Relaxed point defects in Rh17S15 (Pm-3m)

Each is one defect in a periodic cell, named by the atoms that it adds and removes. Nearby atoms may have rearranged, and its site needn't be the most stable one. Unless it was free, the lattice is the bulk crystal's, which may come from another functional.

One interstitial He atom (HeRh34S30), relaxed in r2SCAN with the lattice free:
65
Lattice="9.9653 0 0 0 9.9653 0 0 0 9.9653" pbc="T T T"
Rh 0.002 0 0.002
S 2.362 0 0.002
S 7.608 0 0.002
S 0.002 2.36 0.002
S 3.287 3.284 0.002
S 6.683 3.284 0.002
Rh 4.985 4.983 0.002
S 3.287 6.681 0.002
S 6.683 6.681 0.002
S 0.002 7.606 0.002
Rh 3.559 1.427 1.428
Rh 6.411 1.427 1.428
Rh 1.429 3.557 1.428
Rh 8.541 3.557 1.428
Rh 1.429 6.409 1.428
Rh 8.541 6.409 1.428
Rh 3.559 8.539 1.428
Rh 6.411 8.539 1.428
S 0.002 0 2.361
Rh 4.985 4.983 2.552
S 4.985 2.686 2.687
S 2.688 4.983 2.687
S 7.282 4.983 2.687
S 4.985 7.28 2.687
S 3.287 0 3.286
S 6.683 0 3.286
S 0.002 3.284 3.286
S 0.002 6.681 3.286
Rh 1.429 1.427 3.558
Rh 8.541 1.427 3.558
Rh 1.429 8.539 3.558
Rh 8.541 8.539 3.558
Rh 4.985 0 4.984
Rh 4.985 2.55 4.984
S 2.688 2.686 4.984
S 7.282 2.686 4.984
Rh 0.002 4.983 4.984
Rh 2.552 4.983 4.984
He 4.985 4.983 4.985
Rh 7.418 4.983 4.984
S 2.688 7.28 4.984
S 7.282 7.28 4.984
Rh 4.985 7.416 4.984
Rh 1.429 1.427 6.41
Rh 8.541 1.427 6.41
Rh 1.429 8.539 6.41
Rh 8.541 8.539 6.41
S 3.287 0 6.683
S 6.683 0 6.683
S 0.002 3.284 6.683
S 0.002 6.681 6.683
S 4.985 2.686 7.281
S 2.688 4.983 7.281
S 7.282 4.983 7.281
S 4.985 7.28 7.281
Rh 4.985 4.983 7.417
S 0.002 0 7.607
Rh 3.559 1.427 8.54
Rh 6.411 1.427 8.54
Rh 1.429 3.557 8.54
Rh 8.541 3.557 8.54
Rh 1.429 6.409 8.54
Rh 8.541 6.409 8.54
Rh 3.559 8.539 8.54
Rh 6.411 8.539 8.54

One interstitial P atom (PRh34S30), relaxed in r2SCAN with the lattice free:
65
Lattice="10.0113 0 0 0 9.9635 0 0 0 9.9635" pbc="T T T"
Rh 3.583 1.409 1.406
Rh 6.433 1.409 1.406
Rh 1.462 3.542 1.449
Rh 8.554 3.542 1.449
Rh 1.462 6.422 1.449
Rh 8.554 6.422 1.449
Rh 3.583 8.555 1.406
Rh 6.433 8.555 1.406
S 0.002 0 2.37
Rh 5.008 4.982 2.596
S 5.008 2.706 2.704
S 2.711 4.982 2.696
S 7.305 4.982 2.696
S 5.008 7.257 2.704
S 3.273 0 3.323
S 6.743 0 3.323
S 0.002 3.294 3.292
S 0.002 6.669 3.292
Rh 1.462 1.452 3.539
Rh 8.554 1.452 3.539
Rh 1.462 8.512 3.539
Rh 8.554 8.512 3.539
Rh 5.008 0 4.979
Rh 5.008 2.599 4.979
S 2.711 2.699 4.979
S 7.305 2.699 4.979
Rh 0.002 4.982 4.979
Rh 2.613 4.982 4.979
Rh 7.403 4.982 4.979
S 2.711 7.265 4.979
S 7.305 7.265 4.979
Rh 5.008 7.365 4.979
Rh 1.462 1.452 6.419
Rh 8.554 1.452 6.419
Rh 1.462 8.512 6.419
Rh 8.554 8.512 6.419
S 3.273 0 6.635
S 6.743 0 6.635
S 0.002 3.294 6.666
S 0.002 6.669 6.666
S 5.008 2.706 7.254
S 2.711 4.982 7.262
S 7.305 4.982 7.262
S 5.008 7.257 7.254
Rh 5.008 4.982 7.362
S 0.002 0 7.588
Rh 1.462 3.542 8.509
Rh 8.554 3.542 8.509
Rh 1.462 6.422 8.509
Rh 8.554 6.422 8.509
Rh 3.583 1.409 8.552
Rh 6.433 1.409 8.552
Rh 3.583 8.555 8.552
Rh 6.433 8.555 8.552
Rh 0.002 0 9.961
S 2.27 0 9.961
P 5.008 0 9.961
S 7.746 0 9.961
S 0.002 2.373 9.961
S 3.273 3.325 9.961
S 6.743 3.325 9.961
Rh 5.008 4.982 9.961
S 3.273 6.638 9.961
S 6.743 6.638 9.961
S 0.002 7.591 9.961

One interstitial F atom (FRh34S30), relaxed in r2SCAN with the lattice free:
65
Lattice="9.96 0 0 0 9.96 0 0 0 9.96" pbc="T T T"
Rh 0.002 0 0.002
S 2.36 0 0.002
S 7.605 0 0.002
S 0.002 2.357 0.002
S 3.29 3.287 0.002
S 6.675 3.287 0.002
Rh 4.982 4.98 0.002
S 3.29 6.673 0.002
S 6.675 6.673 0.002
S 0.002 7.603 0.002
Rh 3.562 1.423 1.424
Rh 6.403 1.423 1.424
Rh 1.425 3.56 1.424
Rh 8.54 3.56 1.424
Rh 1.425 6.4 1.424
Rh 8.54 6.4 1.424
Rh 3.562 8.537 1.424
Rh 6.403 8.537 1.424
S 0.002 0 2.359
Rh 4.982 4.98 2.546
S 4.982 2.687 2.689
S 2.69 4.98 2.689
S 7.275 4.98 2.689
S 4.982 7.273 2.689
S 3.29 0 3.289
S 6.675 0 3.289
S 0.002 3.287 3.289
S 0.002 6.673 3.289
Rh 1.425 1.423 3.561
Rh 8.54 1.423 3.561
Rh 1.425 8.537 3.561
Rh 8.54 8.537 3.561
Rh 4.982 0 4.982
Rh 4.982 2.545 4.982
S 2.69 2.687 4.982
S 7.275 2.687 4.982
Rh 0.002 4.98 4.982
Rh 2.547 4.98 4.982
F 4.982 4.98 4.982
Rh 7.418 4.98 4.982
S 2.69 7.273 4.982
S 7.275 7.273 4.982
Rh 4.982 7.415 4.982
Rh 1.425 1.423 6.402
Rh 8.54 1.423 6.402
Rh 1.425 8.537 6.402
Rh 8.54 8.537 6.402
S 3.29 0 6.674
S 6.675 0 6.674
S 0.002 3.287 6.674
S 0.002 6.673 6.674
S 4.982 2.687 7.274
S 2.69 4.98 7.274
S 7.275 4.98 7.274
S 4.982 7.273 7.274
Rh 4.982 4.98 7.417
S 0.002 0 7.604
Rh 3.562 1.423 8.539
Rh 6.403 1.423 8.539
Rh 1.425 3.56 8.539
Rh 8.54 3.56 8.539
Rh 1.425 6.4 8.539
Rh 8.54 6.4 8.539
Rh 3.562 8.537 8.539
Rh 6.403 8.537 8.539

One interstitial N atom (NRh34S30), relaxed in r2SCAN with the lattice free:
65
Lattice="9.9805 -0.0031 -0.0031 -0.0031 9.9805 -0.0031 -0.0031 -0.0031 9.9805" pbc="T T T"
Rh 3.654 1.408 1.405
Rh 6.504 1.44 1.437
Rh 8.556 3.575 1.411
Rh 1.411 3.652 1.405
Rh 8.546 6.418 1.423
Rh 1.442 6.501 1.437
Rh 6.421 8.543 1.423
Rh 3.577 8.554 1.411
N 1.956 1.954 1.951
S 9.904 9.902 2.365
Rh 4.991 4.989 2.569
S 5.038 2.7 2.697
S 2.702 5.036 2.697
S 7.275 4.994 2.68
S 4.996 7.273 2.68
S 9.877 3.325 3.323
S 9.963 6.679 3.283
S 3.328 9.874 3.323
S 6.681 9.96 3.283
Rh 8.523 8.521 3.55
Rh 1.411 1.408 3.649
Rh 8.556 1.414 3.572
Rh 1.417 8.554 3.572
Rh 4.991 2.572 4.986
S 2.702 2.7 5.033
S 7.275 2.683 4.991
Rh 2.574 4.989 4.986
Rh 7.358 4.984 4.981
Rh 9.956 4.986 4.983
S 2.686 7.273 4.991
S 7.267 7.265 4.992
Rh 4.986 7.356 4.981
Rh 4.989 9.954 4.983
Rh 8.546 1.426 6.415
Rh 1.429 8.543 6.415
Rh 8.536 8.534 6.407
Rh 1.442 1.44 6.498
S 9.963 3.285 6.676
S 9.973 6.686 6.683
S 3.288 9.96 6.676
S 6.688 9.97 6.683
S 4.996 2.683 7.27
S 2.686 4.994 7.27
S 7.267 4.995 7.262
S 4.998 7.265 7.262
Rh 4.986 4.984 7.353
S 0.001 -0.001 7.616
Rh 6.421 1.426 8.54
Rh 8.523 3.553 8.518
Rh 1.429 6.418 8.54
Rh 8.536 6.409 8.531
Rh 3.555 8.521 8.518
Rh 6.412 8.534 8.531
Rh 3.577 1.414 8.551
Rh 1.417 3.575 8.551
S 9.904 2.368 9.899
S 3.328 3.325 9.871
S 2.371 9.902 9.899
S 7.618 -0.004 9.976
S 6.681 3.285 9.958
Rh 4.989 4.986 9.951
S 3.288 6.679 9.958
S 6.688 6.686 9.967
S -0.002 7.616 9.976
Rh 9.97 9.968 9.965

One interstitial O atom (ORh34S30, net moment 1 μB), relaxed in r2SCAN with the lattice free:
65
Lattice="9.9516 0 0 0 9.9516 0 0 0 9.9516" pbc="T T T"
Rh 0.016 0.014 0.011
S 2.373 0.014 0.011
S 7.611 0.014 0.011
S 0.016 2.371 0.011
S 3.303 3.3 0.011
S 6.681 3.3 0.011
Rh 4.992 4.989 0.011
S 3.303 6.679 0.011
S 6.681 6.679 0.011
S 0.016 7.608 0.011
Rh 3.574 1.435 1.432
Rh 6.409 1.435 1.432
Rh 1.437 3.572 1.432
Rh 8.547 3.572 1.432
Rh 1.437 6.407 1.432
Rh 8.547 6.407 1.432
Rh 3.574 8.544 1.432
Rh 6.409 8.544 1.432
S 0.016 0.014 2.368
Rh 4.992 4.989 2.587
S 4.992 2.7 2.698
S 2.703 4.989 2.698
S 7.281 4.989 2.698
S 4.992 7.278 2.698
S 3.303 0.013 3.297
S 6.681 0.014 3.297
S 0.016 3.3 3.297
S 0.016 6.679 3.297
Rh 1.437 1.435 3.569
Rh 8.547 1.435 3.569
Rh 1.437 8.544 3.569
Rh 8.547 8.544 3.569
Rh 4.992 0.014 4.987
Rh 4.992 2.59 4.986
S 2.703 2.7 4.986
S 7.281 2.701 4.986
Rh 0.016 4.989 4.987
Rh 2.592 4.989 4.986
O 4.99 4.987 4.985
Rh 7.391 4.989 4.986
S 2.703 7.278 4.986
S 7.281 7.278 4.986
Rh 4.992 7.389 4.986
Rh 1.437 1.435 6.404
Rh 8.547 1.435 6.404
Rh 1.437 8.544 6.404
Rh 8.547 8.544 6.404
S 3.303 0.014 6.676
S 6.681 0.014 6.676
S 0.016 3.3 6.676
S 0.016 6.679 6.676
S 4.992 2.701 7.275
S 2.703 4.989 7.275
S 7.281 4.989 7.275
S 4.992 7.278 7.275
Rh 4.992 4.989 7.386
S 0.016 0.014 7.605
Rh 3.574 1.435 8.541
Rh 6.409 1.435 8.541
Rh 1.437 3.572 8.541
Rh 8.547 3.572 8.541
Rh 1.437 6.407 8.541
Rh 8.547 6.407 8.541
Rh 3.574 8.544 8.541
Rh 6.409 8.544 8.541
